Relaxed point defects in Cu7Si (Fm-3m)

Each is one defect in a periodic cell, named by the atoms that it adds and removes. Nearby atoms may have rearranged, and its site needn't be the most stable one. Unless it was free, the lattice is the bulk crystal's, which may come from another functional.

One interstitial Ne atom (Cu56NeSi8), relaxed in r2SCAN with the lattice free:
65
Lattice="7.2319 0 -7.2809 -7.2319 -7.2319 0 -7.2319 7.2319 0" pbc="T T T"
Si 0.003 -3.616 -7.262
Cu 3.619 -3.594 -7.26
Cu 0.025 0 -7.26
Cu 7.212 0 -7.26
Si 0.003 3.616 -7.262
Cu 3.619 3.593 -7.26
Si -3.613 0 -6.573
Cu -3.613 -5.386 -5.497
Cu -0.008 -5.391 -5.497
Cu -1.772 -3.627 -5.497
Cu 1.777 -3.606 -5.497
Cu 0.013 -1.842 -5.497
Cu -8.999 0 -5.497
Cu 1.772 0 -5.497
Cu 0.013 1.841 -5.497
Cu -1.772 3.626 -5.497
Cu 1.777 3.605 -5.497
Cu -3.613 5.385 -5.497
Cu -0.008 5.39 -5.497
Cu -3.613 -1.942 -5.37
Cu -5.555 0 -5.37
Cu -1.672 0 -5.37
Cu -3.613 1.941 -5.37
Cu 3.619 0 -3.958
Si -3.613 -3.605 -3.72
Cu 0.003 -3.616 -3.652
Si -7.218 0 -3.72
Cu -3.613 0 -3.703
Si -0.009 0 -3.72
Si -3.613 3.604 -3.72
Cu 0.003 3.616 -3.652
Cu -1.801 -5.42 -3.649
Cu -5.45 -1.837 -3.626
Cu -1.777 -1.837 -3.626
Cu 1.807 -1.812 -3.649
Cu -5.45 1.836 -3.626
Cu -1.777 1.836 -3.626
Cu 1.807 1.811 -3.649
Cu -1.801 5.42 -3.649
Cu -3.613 -5.013 -1.924
Cu -3.613 -1.824 -1.864
Cu -8.626 0 -1.924
Cu -5.437 0 -1.864
Cu -1.789 0 -1.864
Cu 1.4 0 -1.924
Cu -3.613 1.823 -1.864
Cu -3.613 5.013 -1.924
Cu -7.251 -5.351 -1.77
Cu -8.964 -3.638 -1.77
Cu -5.494 -3.594 -1.77
Cu -7.207 -1.881 -1.77
Cu -7.207 1.881 -1.77
Cu -8.964 3.637 -1.77
Cu -5.494 3.594 -1.77
Cu -7.251 5.351 -1.77
Ne -10.845 0 -1.717
Si -3.613 0 -0.051
Cu -5.386 -1.773 -0.017
Cu -1.841 -1.773 -0.017
Cu -12.558 -1.713 -0.005
Cu -9.133 -1.713 -0.005
Cu -12.558 1.712 -0.005
Cu -9.133 1.712 -0.005
Cu -5.386 1.772 -0.017
Cu -1.841 1.772 -0.017
